Relaxed structures: P4/mmm MnIr(110) on P21/m HfTe3(10-1)

3 cells of MnIr(110) on 1 of HfTe3(10-1), with [1-10] along [010]; the film is strained by +2.2% and +1.9% in the plane and −2.2% along its normal. The learned potential PET-MAD placed the film on the substrate, for up to three pairs of terminations. DFT then relaxed up to 6 Å on each side of the interface, with the rest of the substrate held and the rest of the film rigid, and the same atoms of each slab alone.

The interface (6 Hf, 18 Ir, 18 Mn and 18 Te atoms), relaxed in r2SCAN+rVV10:
60
Lattice="3.9303 0 0 0 11.029 0 0 0 38.4" pbc="T T F"
Te 0.986 0.663 6.573
Te 0.981 7.895 6.578
Te 2.951 3.715 6.783
Hf 2.947 9.836 7.617
Hf 0.984 2.832 8.769
Te 2.95 4.962 9.272
Te 0.984 8.517 9.35
Te 2.949 0.868 9.732
Te 0.983 2.99 11.882
Te 2.948 6.223 12.141
Te 0.983 9.94 12.143
Hf 2.948 0.991 12.771
Hf 0.983 5.237 14.104
Te 0.983 0.004 14.733
Te 2.948 7.317 14.732
Te 2.948 3.238 14.993
Te 0.98 5.448 17.611
Te 2.945 8.75 17.643
Te 0.979 1.33 17.829
Hf 2.945 3.369 17.776
Hf 0.979 8.306 19.695
Te 2.944 10.378 20.541
Te 2.944 6.407 20.609
Te 2.942 2.925 20.731
Ir 2.943 8.414 22.476
Ir 2.943 1.054 22.614
Mn 0.977 2.899 22.614
Mn 0.977 6.587 22.634
Mn 0.978 10.242 22.606
Ir 2.943 4.732 22.654
Ir 0.977 1.066 24.482
Mn 2.943 2.9 24.515
Ir 0.977 4.739 24.501
Mn 2.943 6.612 24.477
Ir 0.977 8.416 24.459
Mn 2.943 10.237 24.458
Ir 2.943 1.056 26.391
Mn 0.977 2.9 26.395
Ir 2.943 4.748 26.395
Mn 0.978 6.59 26.392
Ir 2.943 8.426 26.382
Mn 0.977 10.253 26.379
Ir 0.977 1.066 28.287
Mn 2.943 2.905 28.287
Ir 0.977 4.743 28.287
Mn 2.943 6.581 28.287
Ir 0.977 8.419 28.287
Mn 2.943 10.257 28.287
Ir 2.943 1.066 30.174
Mn 0.977 2.905 30.174
Ir 2.943 4.743 30.174
Mn 0.977 6.581 30.174
Ir 2.943 8.419 30.174
Mn 0.977 10.257 30.174
Ir 0.977 1.066 32.06
Mn 2.943 2.905 32.06
Ir 0.977 4.743 32.06
Mn 2.943 6.581 32.06
Ir 0.977 8.419 32.06
Mn 2.943 10.257 32.06

The slab of P21/m HfTe3(10-1) alone (6 Hf and 18 Te atoms), relaxed in r2SCAN+rVV10:
24
Lattice="3.9303 0 0 0 11.029 0 0 0 26.88" pbc="T T F"
Te 0.986 0.663 6.568
Te 0.981 7.895 6.573
Te 2.951 3.715 6.778
Hf 2.947 9.836 7.612
Hf 0.984 2.832 8.764
Te 2.95 4.962 9.268
Te 0.984 8.517 9.345
Te 2.949 0.868 9.727
Te 0.983 2.99 11.877
Te 2.948 6.223 12.137
Te 0.983 9.94 12.138
Hf 2.948 0.991 12.766
Hf 0.983 5.237 14.1
Te 0.983 0.004 14.729
Te 2.948 7.317 14.727
Te 2.948 3.238 14.988
Te 0.982 5.394 17.172
Te 2.946 8.798 17.619
Te 0.982 1.33 17.663
Hf 2.947 3.461 18.14
Hf 0.981 7.429 19.319
Te 0.981 2.566 20.13
Te 2.946 9.414 20.329
Te 2.946 5.611 20.389

The strained slab of P4/mmm MnIr(110) alone (18 Ir and 18 Mn atoms), relaxed in r2SCAN+rVV10:
36
Lattice="3.9303 0 0 0 11.029 0 0 0 23.04" pbc="T T F"
Mn 0.986 2.134 6.726
Mn 0.986 5.811 6.726
Mn 0.986 9.487 6.726
Ir 2.951 0.296 6.861
Ir 2.951 3.973 6.861
Ir 2.951 7.649 6.861
Ir 0.986 0.296 8.65
Ir 0.986 3.973 8.65
Ir 0.986 7.649 8.65
Mn 2.951 2.135 8.678
Mn 2.951 5.811 8.678
Mn 2.951 9.487 8.678
Ir 2.95 0.296 10.574
Mn 0.985 2.134 10.56
Ir 2.95 3.973 10.574
Mn 0.985 5.811 10.56
Ir 2.95 7.649 10.574
Mn 0.985 9.487 10.56
Ir 0.985 0.296 12.463
Mn 2.95 2.135 12.463
Ir 0.985 3.973 12.463
Mn 2.95 5.811 12.463
Ir 0.985 7.649 12.463
Mn 2.95 9.487 12.463
Ir 2.95 0.296 14.35
Mn 0.985 2.135 14.35
Ir 2.95 3.973 14.35
Mn 0.985 5.811 14.35
Ir 2.95 7.649 14.35
Mn 0.985 9.487 14.35
Ir 0.985 0.296 16.236
Mn 2.95 2.135 16.236
Ir 0.985 3.973 16.236
Mn 2.95 5.811 16.236
Ir 0.985 7.649 16.236
Mn 2.95 9.487 16.236

The interface (6 Hf, 18 Ir, 18 Mn and 18 Te atoms), relaxed in r2SCAN+rVV10:
60
Lattice="3.9303 0 0 0 11.029 0 0 0 43.2" pbc="T T F"
Te 2.957 0.908 6.717
Hf 0.988 0.436 8.854
Te 2.952 2.608 9.014
Te 2.953 9.447 9.548
Te 0.987 0.661 11.796
Te 2.948 3.786 11.912
Te 0.993 7.6 11.939
Hf 2.952 9.661 12.605
Hf 0.983 2.836 13.905
Te 2.948 4.916 14.533
Te 0.983 8.633 14.534
Te 2.948 0.837 14.794
Te 0.983 2.99 17.074
Te 2.948 6.223 17.333
Te 0.983 9.94 17.335
Hf 2.948 0.991 17.962
Hf 0.984 5.216 19.264
Te 2.95 7.32 19.876
Te 0.983 11.025 19.911
Te 2.949 3.167 20.184
Te 0.987 5.758 22.259
Hf 2.953 3.832 22.982
Te 0.988 2.228 24.361
Te 2.954 5.89 25.188
Mn 2.955 0.354 26.944
Ir 0.99 2.136 27.012
Mn 2.955 3.925 26.982
Ir 0.99 5.877 27.016
Mn 2.955 7.806 27.035
Ir 0.99 9.592 27.125
Mn 0.99 0.364 28.925
Ir 2.955 2.196 28.879
Mn 0.99 4.028 28.876
Ir 2.955 5.859 28.871
Mn 0.99 7.701 28.903
Ir 2.955 9.553 28.915
Mn 2.955 0.363 30.803
Ir 0.99 2.196 30.809
Mn 2.955 4.029 30.787
Ir 0.99 5.861 30.809
Mn 2.955 7.704 30.793
Ir 0.99 9.55 30.816
Mn 0.99 0.354 32.7
Ir 2.955 2.192 32.7
Mn 0.99 4.03 32.7
Ir 2.955 5.868 32.7
Mn 0.99 7.706 32.7
Ir 2.955 9.544 32.7
Mn 2.955 0.354 34.586
Ir 0.99 2.192 34.586
Mn 2.955 4.03 34.586
Ir 0.99 5.868 34.586
Mn 2.955 7.706 34.586
Ir 0.99 9.544 34.586
Mn 0.99 0.354 36.473
Ir 2.955 2.192 36.473
Mn 0.99 4.03 36.473
Ir 2.955 5.868 36.473
Mn 0.99 7.706 36.473
Ir 2.955 9.544 36.473

The slab of P21/m HfTe3(10-1) alone (6 Hf and 18 Te atoms), relaxed in r2SCAN+rVV10:
24
Lattice="3.9303 0 0 0 11.029 0 0 0 32" pbc="T T F"
Te 2.957 0.908 6.779
Hf 0.988 0.436 8.917
Te 2.952 2.608 9.076
Te 2.953 9.447 9.61
Te 0.987 0.661 11.858
Te 2.948 3.786 11.975
Te 0.993 7.6 12.001
Hf 2.952 9.661 12.668
Hf 0.983 2.836 13.967
Te 2.948 4.916 14.595
Te 0.983 8.633 14.596
Te 2.948 0.837 14.856
Te 0.983 2.99 17.136
Te 2.948 6.223 17.395
Te 0.983 9.94 17.397
Hf 2.948 0.991 18.025
Hf 0.983 5.163 19.33
Te 2.948 7.218 20.002
Te 0.982 11.014 19.964
Te 2.948 3.16 20.165
Te 0.982 5.434 22.454
Te 0.982 1.23 23.037
Hf 2.947 3.426 23.098
Te 0.982 2.889 25.254
